Relaxed point defects in In3Ga4Al5As12 (I-4)

Each is one defect in a periodic cell, named by the atoms that it adds and removes. Nearby atoms may have rearranged, and its site needn't be the most stable one. Unless it was free, the lattice is the bulk crystal's, which may come from another functional.

One In vacancy (Al20As48Ga16In11, charge -2, atomic moments summing to 0.5 μB), relaxed in r2SCAN:
95
Lattice="0 11.5582 0 11.5582 5.7791 0 2.8896 -2.8896 -17.3208" pbc="T T T"
Ga 5.704 -0.08 -17.225
Ga 11.638 11.636 -17.223
As 4.211 -1.576 -16.035
As 13.123 13.142 -16.034
As 7.147 1.365 -15.83
As 4.386 4.434 -15.821
As 10.208 4.393 -15.807
As 12.958 7.129 -15.816
As 7.127 7.165 -15.812
As 10.193 10.192 -15.828
Al 2.976 -0.087 -14.524
Ga 11.643 2.789 -14.515
Ga 5.766 2.89 -14.459
Al 8.666 5.78 -14.465
Al 2.805 5.867 -14.528
Ga 11.571 8.666 -14.455
Ga 5.696 8.769 -14.519
Al 8.669 11.558 -14.436
As 4.244 1.504 -13.079
As 7.3 4.262 -13.064
As 13.091 4.253 -13.088
As 4.248 7.305 -13.093
As 10.039 7.292 -13.063
As 7.294 10.034 -13.067
As 13.094 10.054 -13.08
As 10.045 13.08 -13.066
In 5.78 0.004 -11.575
Al 2.888 2.889 -11.576
Al 8.675 2.887 -11.565
In 5.759 5.794 -11.589
In 11.577 5.76 -11.583
Al 2.891 8.668 -11.58
Al 8.663 8.668 -11.565
In 11.557 11.549 -11.573
As 7.302 1.517 -10.053
As 4.258 4.262 -10.061
As 10.042 4.261 -10.053
As 7.296 7.29 -10.058
As 13.077 7.295 -10.059
As 4.255 10.043 -10.057
As 10.032 10.039 -10.051
As 13.086 13.071 -10.059
Al 2.888 0 -8.667
Ga 5.78 2.892 -8.667
Al 2.891 5.777 -8.666
Al 8.67 5.779 -8.667
Ga 5.778 8.671 -8.666
Ga 11.555 8.666 -8.662
Al 8.666 11.558 -8.661
Ga 11.564 14.436 -8.663
As 4.403 1.372 -7.275
As 1.376 4.412 -7.274
As 7.156 4.409 -7.275
As 4.41 7.146 -7.272
As 10.184 7.144 -7.272
As 1.374 10.188 -7.274
As 7.15 10.189 -7.269
As 10.183 12.92 -7.27
In 2.885 2.89 -5.752
Al 5.788 5.778 -5.759
Al 11.559 5.777 -5.758
In 2.89 8.663 -5.751
In 8.67 8.67 -5.751
Al 5.771 11.561 -5.759
Al 11.561 11.554 -5.756
In 8.674 14.447 -5.751
As 1.376 1.362 -4.261
As 4.412 4.415 -4.257
As 10.187 4.41 -4.261
As 1.365 7.149 -4.255
As 4.403 10.194 -4.251
As 10.194 10.184 -4.252
As 7.15 12.921 -4.255
As 7.161 7.14 -4.248
Al 2.88 5.78 -2.864
Ga 5.78 8.668 -2.863
Al 8.684 11.559 -2.86
Ga 5.782 2.892 -2.84
Al 8.714 5.796 -2.828
Ga 11.532 8.615 -2.821
Al 2.844 11.524 -2.824
Ga 11.6 14.505 -2.817
As 1.537 4.236 -1.492
As 7.314 4.258 -1.482
As 4.219 7.334 -1.485
As 7.339 10.005 -1.486
As 4.246 13.078 -1.489
As 10.028 13.105 -1.494
As 10.19 7.142 -1.399
As 1.347 10.22 -1.389
In 0.002 5.781 -0.016
In 5.772 5.795 0
Ga 8.754 8.584 -0.003
Ga 2.795 8.768 -0.02
In 5.784 11.546 0.001

One interstitial As atom (Al20As49Ga16In12, charge +1), relaxed in r2SCAN:
97
Lattice="0 11.5582 0 11.5582 5.7791 0 2.8896 -2.8896 -17.3208" pbc="T T T"
Ga 5.755 0.009 -17.305
Ga 5.778 5.831 -17.285
As 3.998 -1.157 -15.981
As 7.613 6.912 -16.001
As 10.301 4.313 -15.857
As 12.848 7.237 -15.852
As 12.933 12.906 -15.869
As 7.136 1.377 -15.81
As 4.413 4.434 -15.795
As 10.169 10.23 -15.841
As 4.572 8.192 -15.121
Ga 11.636 2.85 -14.453
Ga 6.768 8.522 -14.456
Al 8.739 11.653 -14.457
Al 2.719 0.139 -14.377
Ga 5.772 2.897 -14.442
Al 8.876 5.623 -14.402
Al 2.793 5.71 -14.438
Ga 11.48 8.687 -14.445
As 4.229 1.552 -13.056
As 7.321 4.259 -13.072
As 13.037 4.302 -13.03
As 10.04 7.287 -13.023
As 13.003 10.004 -13.047
As 10.073 13.127 -13.046
As 4.002 7.236 -12.925
As 7.504 10.168 -12.928
In 5.714 0.012 -11.557
In 5.835 5.823 -11.582
Al 2.87 2.919 -11.542
Al 8.666 2.901 -11.538
In 11.552 5.804 -11.486
Al 8.766 8.676 -11.459
Al 2.782 8.759 -11.46
In 11.548 11.575 -11.538
As 7.285 1.512 -10.071
As 4.261 4.317 -10.091
As 10.006 4.285 -10.029
As 7.302 7.338 -10.037
As 13.091 7.325 -10.02
As 4.243 10.064 -10.023
As 10.08 10.071 -9.982
As 13.024 13.102 -10.011
Ga 5.77 2.914 -8.691
Al 2.885 5.811 -8.682
Al 8.652 11.579 -8.652
Al 2.883 0.029 -8.634
Al 8.65 5.803 -8.647
Ga 5.77 8.693 -8.643
Ga 11.583 8.689 -8.617
Ga 11.517 14.481 -8.629
As 4.404 1.407 -7.282
As 1.402 4.442 -7.276
As 7.13 4.426 -7.287
As 4.378 7.175 -7.292
As 10.175 7.169 -7.273
As 1.358 10.215 -7.268
As 7.14 10.215 -7.273
As 10.154 12.955 -7.268
In 2.89 2.911 -5.767
In 8.643 2.916 -5.765
Al 5.734 5.788 -5.809
Al 11.539 5.801 -5.773
In 2.874 8.692 -5.773
In 8.66 8.692 -5.777
Al 5.769 11.59 -5.781
Al 11.571 11.599 -5.807
As 1.363 1.387 -4.282
As 4.391 4.434 -4.268
As 10.173 4.433 -4.272
As 1.367 7.165 -4.272
As 7.094 7.165 -4.333
As 4.389 10.224 -4.284
As 10.207 10.23 -4.326
As 7.13 12.948 -4.267
Al 8.591 5.794 -2.963
Ga 5.749 2.91 -2.886
Al 2.877 5.795 -2.882
Ga 5.748 8.679 -2.92
Ga 11.555 8.713 -2.933
Al 2.868 11.575 -2.899
Al 8.701 11.586 -2.942
Ga 11.56 14.47 -2.89
As 9.919 7.382 -1.657
As 7.334 10.048 -1.604
As 1.495 4.279 -1.495
As 7.267 4.285 -1.526
As 4.236 7.324 -1.505
As 1.509 10.08 -1.494
As 4.223 13.085 -1.495
As 10.031 13.102 -1.521
In 11.34 5.813 -0.216
In 5.905 11.626 -0.146
In 5.756 5.794 -0.018
Ga 8.647 8.702 -0.035
In 11.551 11.607 -0.007
Ga 8.641 14.472 -0.036

One interstitial As atom (Al20As49Ga16In12, charge +3), relaxed in r2SCAN:
97
Lattice="0 11.5582 0 11.5582 5.7791 0 2.8896 -2.8896 -17.3208" pbc="T T T"
As 4.368 -1.362 -15.852
As 12.967 7.138 -15.852
As 7.132 1.39 -15.841
As 4.419 4.419 -15.815
As 10.203 4.387 -15.843
As 7.123 7.118 -15.827
As 10.215 10.218 -15.823
As 12.916 12.914 -15.814
As 8.663 8.669 -14.519
Al 2.888 -0.002 -14.433
Ga 5.785 2.891 -14.439
Ga 11.551 2.887 -14.441
Al 8.675 5.642 -14.419
Al 2.89 5.777 -14.447
Ga 5.618 8.676 -14.423
Ga 11.72 8.659 -14.42
Al 8.663 11.696 -14.42
As 4.243 1.533 -13.074
As 13.094 4.242 -13.075
As 7.275 4.234 -13.018
As 10.088 7.238 -12.984
As 4.227 7.265 -13.016
As 7.251 10.103 -12.982
As 13.111 10.072 -13.013
As 10.063 13.102 -13.019
Al 2.905 2.896 -11.529
Al 8.668 2.887 -11.53
In 5.77 5.766 -11.516
Al 2.873 8.659 -11.53
In 11.564 11.567 -11.513
In 5.641 0.13 -11.391
In 11.691 5.644 -11.394
Al 8.669 8.668 -11.418
As 7.324 1.528 -10.011
As 10.013 4.244 -10.011
As 4.258 4.256 -10.026
As 7.275 7.278 -10.014
As 13.104 7.317 -10.018
As 4.231 10.014 -10.014
As 10.062 10.054 -10.009
As 13.077 13.08 -10.026
Al 2.887 -0.005 -8.619
Ga 5.778 2.9 -8.63
Al 2.888 5.779 -8.65
Al 8.666 5.785 -8.632
Ga 5.779 8.668 -8.622
Ga 11.564 8.666 -8.622
Al 8.671 11.55 -8.627
Ga 11.557 14.433 -8.624
As 4.41 1.369 -7.269
As 1.379 4.414 -7.271
As 7.155 4.413 -7.267
As 4.4 7.145 -7.274
As 10.185 7.146 -7.271
As 1.365 10.185 -7.262
As 7.153 10.188 -7.266
As 10.181 12.921 -7.258
In 2.884 2.887 -5.778
In 8.667 2.891 -5.772
Al 5.775 5.781 -5.786
Al 11.552 5.779 -5.774
In 2.891 8.664 -5.776
In 8.675 8.669 -5.774
Al 5.779 11.558 -5.778
Al 11.562 11.552 -5.774
As 1.361 1.37 -4.282
As 4.404 4.416 -4.294
As 10.177 4.418 -4.279
As 1.379 7.138 -4.281
As 7.151 7.142 -4.294
As 4.404 10.196 -4.283
As 10.197 10.184 -4.28
As 7.15 12.92 -4.28
Ga 5.775 2.897 -2.94
Al 2.888 5.763 -2.911
Al 8.667 5.792 -2.911
Ga 5.775 8.662 -2.94
Ga 11.558 8.666 -2.897
Al 2.877 11.559 -2.928
Al 8.679 11.554 -2.929
Ga 11.555 14.443 -2.941
As 7.339 9.994 -1.556
As 4.216 13.119 -1.555
As 1.52 4.26 -1.518
As 7.271 4.277 -1.542
As 4.285 7.278 -1.542
As 10.038 7.293 -1.518
As 1.489 10.06 -1.544
As 10.065 13.049 -1.54
Ga 2.791 8.574 -0.154
In 5.782 11.559 -0.244
Ga 8.767 14.542 -0.155
Ga 2.872 2.9 -0.013
In 0.032 5.789 -0.026
In 5.778 5.777 -0.017
In 11.525 5.763 -0.027
Ga 8.686 8.656 -0.014

One interstitial As atom (Al20As49Ga16In12, charge -1), loosely relaxed in r2SCAN:
97
Lattice="0 11.5582 0 11.5582 5.7791 0 2.8896 -2.8896 -17.3208" pbc="T T T"
Ga 11.586 11.545 -17.319
As 4.387 -1.342 -15.857
As 10.171 4.405 -15.851
As 7.151 7.141 -15.855
As 12.923 7.177 -15.854
As 7.15 1.387 -15.844
As 4.397 4.405 -15.842
As 10.181 10.187 -15.844
As 12.946 12.919 -15.833
Al 2.881 0.032 -14.477
Ga 5.767 2.894 -14.458
Ga 11.543 2.869 -14.48
Al 8.653 5.767 -14.466
Ga 5.747 8.664 -14.505
Ga 11.548 8.678 -14.456
Al 8.667 11.564 -14.472
Al 2.89 5.773 -14.442
As 4.245 1.53 -13.074
As 7.281 4.265 -13.067
As 13.079 4.261 -13.141
As 4.256 7.299 -13.083
As 10.023 7.284 -13.102
As 7.25 10.047 -13.145
As 13.064 10.044 -13.06
As 10.034 13.067 -13.078
Al 8.574 8.64 -11.675
In 5.791 0.018 -11.587
Al 2.857 2.877 -11.564
Al 8.656 2.878 -11.585
In 11.533 5.72 -11.627
Al 2.897 8.72 -11.611
In 5.732 5.761 -11.544
In 11.56 11.559 -11.519
As 9.905 9.994 -10.191
As 7.305 1.518 -10.065
As 10.013 4.252 -10.086
As 13.077 7.187 -10.128
As 7.285 7.291 -10.094
As 4.293 10.05 -10.1
As 13.112 13.146 -10.105
As 4.2 4.241 -10.041
Ga 11.389 8.413 -8.846
Al 2.885 -0.057 -8.702
Ga 5.751 2.878 -8.693
Al 8.6 5.733 -8.708
Ga 5.842 8.735 -8.679
Al 8.729 11.578 -8.69
Ga 11.549 14.456 -8.695
Al 2.852 5.781 -8.647
As 12.114 10.537 -8.164
As 4.449 7.243 -7.363
As 4.446 1.273 -7.334
As 7.067 4.422 -7.306
As 10.114 7.038 -7.294
As 1.371 10.179 -7.294
As 7.231 10.22 -7.298
As 10.162 13.004 -7.254
As 2.299 4.887 -6.396
In 8.627 2.962 -5.801
Al 11.545 5.738 -5.797
Al 5.702 5.799 -5.811
In 2.889 8.651 -5.786
In 8.687 8.652 -5.801
Al 5.826 11.53 -5.789
Al 11.602 11.554 -5.839
In 3.082 2.628 -5.607
As 10.157 4.439 -4.263
As 7.127 7.148 -4.308
As 4.407 10.201 -4.291
As 10.228 10.183 -4.328
As 7.17 12.932 -4.288
As 1.34 1.292 -4.242
As 4.515 4.372 -4.181
As 1.305 7.223 -4.242
Al 2.874 5.781 -2.956
Al 8.648 5.808 -2.904
Ga 5.778 8.677 -2.914
Ga 11.564 8.68 -2.906
Al 2.899 11.536 -2.868
Al 8.707 11.558 -2.939
Ga 11.558 14.516 -2.862
Ga 5.87 2.878 -2.819
As 1.527 4.269 -1.537
As 7.349 4.277 -1.469
As 4.247 7.297 -1.545
As 10.025 7.32 -1.525
As 1.514 10.073 -1.465
As 7.311 10.055 -1.544
As 4.275 13.075 -1.509
As 10.043 13.085 -1.526
Ga 2.895 2.9 -0.027
In 5.764 5.788 -0.04
In 11.531 5.811 -0.011
Ga 2.886 8.657 -0.022
Ga 8.657 8.685 -0.02
In 5.788 11.547 -0.025
In 11.562 11.564 -0.044

One interstitial As atom (Al20As49Ga16In12, charge -3), relaxed in r2SCAN:
97
Lattice="0 11.5582 0 11.5582 5.7791 0 2.8896 -2.8896 -17.3208" pbc="T T T"
Ga 5.806 0.002 -17.279
In 2.887 2.876 -17.312
In 8.674 2.867 -17.26
Ga 11.538 11.547 -17.267
In 8.66 8.693 -17.224
As 4.338 -1.398 -15.904
As 10.205 4.487 -15.873
As 7.124 7.041 -15.886
As 13.002 12.943 -15.891
As 4.405 4.396 -15.835
As 12.933 7.138 -15.829
As 7.194 1.332 -15.736
As 10.149 10.224 -15.717
Ga 11.726 3.043 -14.578
Ga 5.607 8.487 -14.61
Al 2.949 0.04 -14.443
Ga 5.808 2.91 -14.434
Al 2.841 5.721 -14.444
Al 8.666 5.773 -14.401
Ga 11.538 8.635 -14.43
Al 8.658 11.548 -14.131
As 7.04 9.79 -13.293
As 10.283 13.296 -13.247
As 13.157 4.339 -13.06
As 4.186 7.21 -13.069
As 4.308 1.541 -13.048
As 7.35 4.201 -13.012
As 9.985 7.349 -13.016
As 13.045 10.001 -13.047
In 5.826 5.788 -11.553
In 11.518 5.774 -11.551
Al 2.897 8.666 -11.557
Al 8.668 8.937 -11.557
Al 8.649 2.626 -11.523
Al 2.9 2.885 -11.545
In 11.472 11.545 -11.548
In 5.884 11.571 -11.545
As 8.62 11.552 -11.501
As 9.98 4.214 -10.078
As 7.36 7.356 -10.085
As 4.317 10.007 -10.063
As 13.03 13.114 -10.06
As 4.162 4.379 -10.049
As 13.18 7.187 -10.049
As 7.013 1.792 -9.8
As 10.314 9.799 -9.839
Al 8.661 11.571 -8.957
Al 2.961 -0.065 -8.658
Al 2.82 5.847 -8.655
Al 8.672 5.791 -8.694
Ga 5.815 8.646 -8.67
Ga 11.529 14.477 -8.674
Ga 5.579 3.11 -8.502
Ga 11.761 8.486 -8.528
As 7.202 10.23 -7.366
As 10.145 12.888 -7.373
As 4.394 7.16 -7.268
As 1.381 10.185 -7.266
As 4.346 1.382 -7.211
As 1.443 4.39 -7.204
As 7.125 4.539 -7.211
As 10.22 7.056 -7.219
In 8.656 2.881 -5.872
In 2.885 8.67 -5.761
In 8.682 8.684 -5.848
Al 5.815 11.56 -5.827
Al 11.528 11.555 -5.831
In 2.892 2.873 -5.674
Al 11.566 5.72 -5.722
Al 5.759 5.848 -5.716
As 10.162 4.357 -4.268
As 1.352 7.118 -4.29
As 7.157 7.207 -4.263
As 4.436 10.204 -4.292
As 10.181 10.199 -4.29
As 7.157 12.943 -4.305
As 1.352 1.345 -4.221
As 4.436 4.406 -4.233
Ga 5.805 2.882 -2.858
Al 2.881 5.754 -2.898
Al 8.646 5.77 -2.917
Ga 5.788 8.697 -2.863
Ga 11.541 8.676 -2.882
Al 2.924 11.554 -2.888
Al 8.664 11.58 -2.915
Ga 11.539 14.409 -2.886
As 9.993 7.305 -1.551
As 1.55 10.002 -1.562
As 1.524 4.252 -1.491
As 7.308 4.264 -1.479
As 4.282 7.239 -1.534
As 7.276 10.122 -1.503
As 4.277 13.069 -1.48
As 10.022 13.058 -1.48
In 11.559 5.77 -0.129
Ga 2.893 8.592 -0.065
Ga 8.655 8.723 -0.052

One interstitial As atom (Al20As49Ga16In12, charge +2, atomic moments summing to 0.5 μB), relaxed in r2SCAN:
97
Lattice="0 11.5582 0 11.5582 5.7791 0 2.8896 -2.8896 -17.3208" pbc="T T T"
Ga 5.778 -0.002 -17.314
In 8.68 2.894 -17.318
Ga 11.588 5.751 -17.311
As 4.38 -1.367 -15.832
As 7.142 1.387 -15.829
As 4.418 4.41 -15.816
As 10.206 4.391 -15.817
As 7.101 7.038 -15.842
As 12.958 7.135 -15.828
As 10.302 10.226 -15.832
As 12.929 12.916 -15.81
As 8.376 8.951 -14.814
Al 2.887 -0.007 -14.419
Ga 5.794 2.896 -14.425
Ga 11.575 2.893 -14.424
Al 8.696 5.71 -14.405
Al 2.886 5.761 -14.437
Ga 11.652 8.634 -14.396
Ga 5.614 8.677 -14.382
Al 8.659 11.678 -14.403
As 4.235 1.548 -13.065
As 7.302 4.243 -13.024
As 13.094 4.254 -13.042
As 4.22 7.248 -12.995
As 10.055 7.278 -13.018
As 13.1 10.053 -13.019
As 10.069 13.099 -13.015
As 7.223 10.132 -12.875
Al 2.891 2.898 -11.517
Al 8.678 2.894 -11.519
In 11.592 5.748 -11.495
In 5.791 5.755 -11.509
Al 2.868 8.664 -11.518
Al 8.683 8.657 -11.467
In 11.567 11.553 -11.514
In 5.628 0.143 -11.383
As 7.323 1.535 -10.003
As 4.265 4.251 -10.022
As 10.043 4.251 -10.02
As 7.297 7.279 -10.019
As 13.098 7.291 -10.026
As 4.228 10.015 -10
As 10.059 10.037 -10.014
As 13.078 13.071 -10.021
Al 2.876 -0.008 -8.621
Ga 5.782 2.896 -8.621
Al 2.896 5.776 -8.649
Al 8.678 5.77 -8.643
Ga 5.791 8.661 -8.634
Ga 11.577 8.657 -8.637
Al 8.678 11.544 -8.638
Ga 11.557 14.436 -8.633
As 4.411 1.358 -7.265
As 1.384 4.408 -7.273
As 7.16 4.411 -7.263
As 4.409 7.143 -7.274
As 10.19 7.142 -7.275
As 1.365 10.179 -7.254
As 7.158 10.186 -7.268
As 10.185 12.916 -7.261
In 2.888 2.88 -5.781
Al 5.781 5.777 -5.786
Al 11.551 5.775 -5.774
In 2.894 8.658 -5.775
In 8.683 8.668 -5.782
Al 5.783 11.55 -5.775
Al 11.568 11.548 -5.779
In 8.668 14.44 -5.775
As 1.364 1.366 -4.283
As 4.406 4.412 -4.295
As 10.175 4.41 -4.281
As 1.383 7.131 -4.279
As 7.162 7.137 -4.298
As 4.409 10.186 -4.277
As 10.209 10.178 -4.281
As 7.156 12.913 -4.275
Ga 5.783 2.899 -2.936
Al 2.892 5.756 -2.904
Al 8.674 5.79 -2.908
Ga 5.779 8.642 -2.94
Ga 11.568 8.662 -2.888
Al 8.693 11.548 -2.926
Al 2.88 11.554 -2.927
Ga 11.552 14.437 -2.941
As 7.365 9.963 -1.569
As 1.485 10.055 -1.553
As 4.224 13.114 -1.555
As 1.529 4.252 -1.504
As 7.276 4.285 -1.54
As 4.285 7.269 -1.535
As 10.048 7.287 -1.511
As 10.07 13.047 -1.533
In 5.808 11.538 -0.284
Ga 2.786 8.582 -0.152
Ga 8.759 14.54 -0.144
In 0.022 5.77 -0.008
In 11.541 17.32 -0.015

One interstitial As atom (Al20As49Ga16In12, charge -2, atomic moments summing to 0.5 μB), relaxed in r2SCAN:
97
Lattice="0 11.5582 0 11.5582 5.7791 0 2.8896 -2.8896 -17.3208" pbc="T T T"
Ga 5.805 0.001 -17.288
In 8.678 2.871 -17.266
Ga 11.539 11.551 -17.278
In 8.657 8.686 -17.243
As 4.33 -1.386 -15.908
As 7.12 7.072 -15.857
As 13.005 12.938 -15.893
As 4.407 4.395 -15.834
As 10.208 4.467 -15.849
As 12.929 7.146 -15.832
As 7.191 1.336 -15.747
As 10.151 10.219 -15.735
Ga 11.743 3.019 -14.561
Ga 5.581 8.523 -14.587
Al 2.934 0.041 -14.451
Ga 5.81 2.911 -14.442
Al 2.85 5.725 -14.45
Al 8.665 5.775 -14.402
Ga 11.533 8.637 -14.437
Al 8.663 11.552 -14.175
As 7.067 9.816 -13.267
As 10.262 13.275 -13.231
As 4.293 1.548 -13.06
As 13.156 4.339 -13.055
As 4.183 7.214 -13.06
As 13.055 9.997 -13.058
As 7.346 4.206 -13.017
As 9.989 7.345 -13.019
In 5.822 5.785 -11.555
In 11.521 5.777 -11.553
Al 2.894 8.668 -11.554
Al 8.662 2.664 -11.531
Al 2.896 2.885 -11.547
Al 8.667 8.898 -11.549
As 8.632 11.549 -11.494
In 11.534 11.545 -11.545
In 5.82 11.569 -11.547
As 9.992 4.221 -10.077
As 4.159 4.374 -10.058
As 13.18 7.189 -10.055
As 7.348 7.346 -10.081
As 4.307 10.002 -10.048
As 13.038 13.119 -10.046
As 10.29 9.812 -9.854
As 7.053 1.764 -9.829
Al 8.67 11.56 -8.916
Al 8.672 5.787 -8.695
Ga 5.818 8.646 -8.659
Ga 11.522 14.474 -8.661
Al 2.948 -0.066 -8.65
Al 2.831 5.845 -8.649
Ga 5.557 3.067 -8.535
Ga 11.78 8.509 -8.544
As 7.198 10.226 -7.353
As 10.149 12.889 -7.356
As 4.398 7.161 -7.268
As 1.377 10.179 -7.264
As 4.34 1.375 -7.208
As 1.448 4.397 -7.202
As 7.12 4.498 -7.245
As 10.221 7.08 -7.244
In 8.652 2.877 -5.856
In 2.886 8.668 -5.757
In 8.687 8.686 -5.836
Al 5.813 11.561 -5.817
Al 11.533 11.553 -5.819
In 2.893 2.879 -5.664
Al 11.562 5.735 -5.736
Al 5.765 5.827 -5.737
As 10.161 4.368 -4.278
As 1.354 7.121 -4.286
As 7.157 7.194 -4.277
As 4.435 10.201 -4.291
As 10.183 10.198 -4.283
As 7.157 12.938 -4.295
As 1.349 1.346 -4.225
As 4.439 4.412 -4.232
Ga 5.804 2.883 -2.859
Al 2.884 5.763 -2.89
Al 8.646 5.772 -2.918
Ga 5.787 8.689 -2.869
Ga 11.543 8.675 -2.879
Al 2.921 11.554 -2.891
Al 8.665 11.575 -2.905
Ga 11.54 14.419 -2.892
As 1.547 10.008 -1.559
As 1.525 4.253 -1.492
As 7.308 4.266 -1.483
As 4.282 7.254 -1.518
As 9.993 7.305 -1.548
As 7.277 10.103 -1.501
As 4.275 13.069 -1.486
As 10.024 13.066 -1.485
In 11.557 5.771 -0.131
Ga 2.891 8.615 -0.048
Ga 8.654 8.709 -0.04
In 11.556 11.548 0.001

One interstitial Ga atom (Al20As48Ga17In12, charge +3), relaxed in r2SCAN:
97
Lattice="0 11.5582 0 11.5582 5.7791 0 2.8896 -2.8896 -17.3208" pbc="T T T"
As 4.374 -1.366 -15.851
As 7.139 1.382 -15.836
As 4.43 4.427 -15.817
As 10.197 4.396 -15.835
As 7.131 7.13 -15.797
As 12.961 7.142 -15.85
As 10.207 10.207 -15.8
As 12.907 12.91 -15.817
Ga 8.666 8.67 -14.569
Al 2.889 -0.003 -14.437
Ga 5.793 2.895 -14.44
Ga 11.542 2.882 -14.44
Al 8.663 5.658 -14.415
Al 2.888 5.777 -14.449
Ga 5.623 8.66 -14.424
Ga 11.711 8.671 -14.422
Al 8.672 11.675 -14.418
As 4.253 1.528 -13.08
As 13.085 4.246 -13.078
As 7.277 4.238 -13.014
As 4.221 7.264 -13.015
As 10.047 7.285 -13.029
As 7.284 10.045 -13.029
As 13.114 10.069 -13.014
As 10.06 13.093 -13.016
Al 2.912 2.891 -11.534
Al 8.668 2.886 -11.53
In 5.767 5.767 -11.51
Al 2.868 8.664 -11.533
In 11.569 11.565 -11.508
In 5.67 0.115 -11.422
In 11.667 5.662 -11.424
Al 8.666 8.666 -11.436
As 7.323 1.524 -10.017
As 4.255 4.254 -10.024
As 10.014 4.252 -10.019
As 7.281 7.28 -10.017
As 13.093 7.318 -10.033
As 4.247 10.015 -10.031
As 10.055 10.051 -10.017
As 13.078 13.083 -10.025
Al 2.889 -0.002 -8.637
Ga 5.777 2.896 -8.63
Al 2.887 5.779 -8.647
Al 8.665 5.784 -8.631
Ga 5.783 8.666 -8.623
Ga 11.557 8.666 -8.626
Al 8.671 11.549 -8.63
Ga 11.559 14.44 -8.627
As 4.405 1.368 -7.271
As 1.374 4.413 -7.273
As 7.156 4.408 -7.265
As 4.403 7.144 -7.273
As 10.186 7.146 -7.27
As 1.374 10.188 -7.267
As 7.153 10.188 -7.265
As 10.18 12.925 -7.263
In 2.882 2.888 -5.779
Al 5.777 5.779 -5.781
Al 11.558 5.78 -5.774
In 2.891 8.663 -5.774
In 8.673 8.667 -5.773
Al 5.776 11.557 -5.777
Al 11.559 11.554 -5.775
In 8.669 14.448 -5.767
As 1.364 1.373 -4.278
As 4.401 4.414 -4.29
As 10.183 4.417 -4.277
As 1.376 7.138 -4.28
As 7.154 7.142 -4.287
As 4.403 10.196 -4.278
As 10.192 10.184 -4.277
As 7.149 12.919 -4.277
Ga 5.776 2.894 -2.935
Al 2.887 5.766 -2.907
Al 8.67 5.79 -2.906
Ga 5.778 8.665 -2.934
Ga 11.556 8.669 -2.893
Al 2.878 11.559 -2.92
Al 8.676 11.555 -2.921
Ga 11.556 14.443 -2.931
As 1.518 4.263 -1.512
As 7.269 4.278 -1.539
As 4.288 7.279 -1.538
As 10.039 7.293 -1.513
As 7.337 9.997 -1.541
As 1.495 10.058 -1.533
As 4.221 13.116 -1.541
As 10.059 13.054 -1.53
In 5.783 11.561 -0.218
Ga 2.815 8.589 -0.142
Ga 8.741 14.529 -0.141
Ga 2.873 2.901 -0.008
In 0.029 5.791 -0.02
In 5.779 5.778 -0.009
In 11.528 5.763 -0.021
Ga 8.685 8.654 -0.007

One interstitial Ga atom (Al20As48Ga17In12, charge +1), relaxed in r2SCAN:
97
Lattice="0 11.5582 0 11.5582 5.7791 0 2.8896 -2.8896 -17.3208" pbc="T T T"
As 7.136 1.376 -15.86
As 10.179 4.439 -15.857
As 4.411 -1.38 -15.833
As 4.405 4.409 -15.825
As 12.941 7.144 -15.827
As 7.153 7.154 -15.827
As 10.182 10.187 -15.826
As 12.93 12.929 -15.827
Al 2.892 -0.018 -14.46
Ga 5.796 2.9 -14.464
Ga 11.571 2.941 -14.504
Al 2.898 5.789 -14.452
Ga 11.553 8.657 -14.463
Al 8.628 11.548 -14.491
Al 8.665 5.787 -14.45
Ga 5.784 8.668 -14.446
As 9.918 13.2 -13.187
As 4.298 1.481 -13.097
As 7.279 4.292 -13.061
As 13.081 4.26 -13.061
As 4.249 7.308 -13.061
As 10.041 7.294 -13.064
As 7.317 10.032 -13.059
As 13.074 10.043 -13.072
In 11.421 11.74 -11.747
Al 2.967 2.825 -11.591
In 5.778 5.811 -11.562
In 11.543 5.762 -11.572
Al 2.894 8.676 -11.558
Al 8.686 8.663 -11.56
In 5.797 11.536 -11.554
Al 8.626 2.929 -11.549
As 7.319 1.498 -10.056
As 10.03 4.26 -10.05
As 10.058 10.068 -10.064
Ga 12.929 10.113 -10.102
As 13.064 13.086 -10.055
As 4.327 4.235 -10.03
As 13.087 7.241 -10.034
As 7.316 7.303 -10.045
As 4.269 10.031 -10.048
Al 8.64 5.75 -8.667
Ga 5.809 8.684 -8.663
Al 8.687 11.571 -8.651
Al 2.918 -0.032 -8.636
Ga 5.826 2.854 -8.637
Al 2.971 5.821 -8.597
Ga 11.549 14.46 -8.648
Ga 11.469 8.543 -8.524
As 4.422 1.353 -7.27
As 7.157 4.399 -7.26
As 1.379 10.184 -7.266
As 7.173 10.195 -7.279
As 10.191 12.934 -7.269
As 1.392 4.393 -7.221
As 10.101 7.067 -7.19
As 4.451 7.192 -7.237
Al 5.795 5.773 -5.756
Al 5.793 11.551 -5.768
Al 11.549 11.57 -5.757
In 8.679 14.449 -5.752
In 2.925 2.855 -5.734
Al 11.569 5.743 -5.74
In 2.889 8.682 -5.739
In 8.635 8.68 -5.726
As 1.37 1.355 -4.263
As 4.42 4.413 -4.261
As 1.376 7.141 -4.264
As 4.417 10.2 -4.262
As 10.186 10.191 -4.266
As 7.156 12.923 -4.272
As 10.194 4.396 -4.244
As 7.144 7.136 -4.242
Ga 5.792 2.885 -2.88
Al 2.891 5.774 -2.883
Al 8.679 5.776 -2.873
Ga 5.77 8.669 -2.874
Ga 11.552 8.664 -2.886
Al 2.896 11.557 -2.877
Al 8.67 11.563 -2.884
Ga 11.564 14.436 -2.866
As 1.509 4.26 -1.517
As 7.306 4.259 -1.503
As 4.254 7.296 -1.503
As 10.043 7.296 -1.498
As 1.525 10.038 -1.503
As 7.294 10.052 -1.514
As 4.263 13.08 -1.506
As 10.042 13.068 -1.496
Ga 2.874 2.89 -0.023
In 0.005 5.774 -0.005
In 5.785 5.78 -0.021
Ga 2.892 8.67 -0.002
Ga 8.671 8.69 -0.023
In 0.006 11.551 -0.01
In 5.776 11.559 -0.011
Ga 8.669 14.443 -0.005
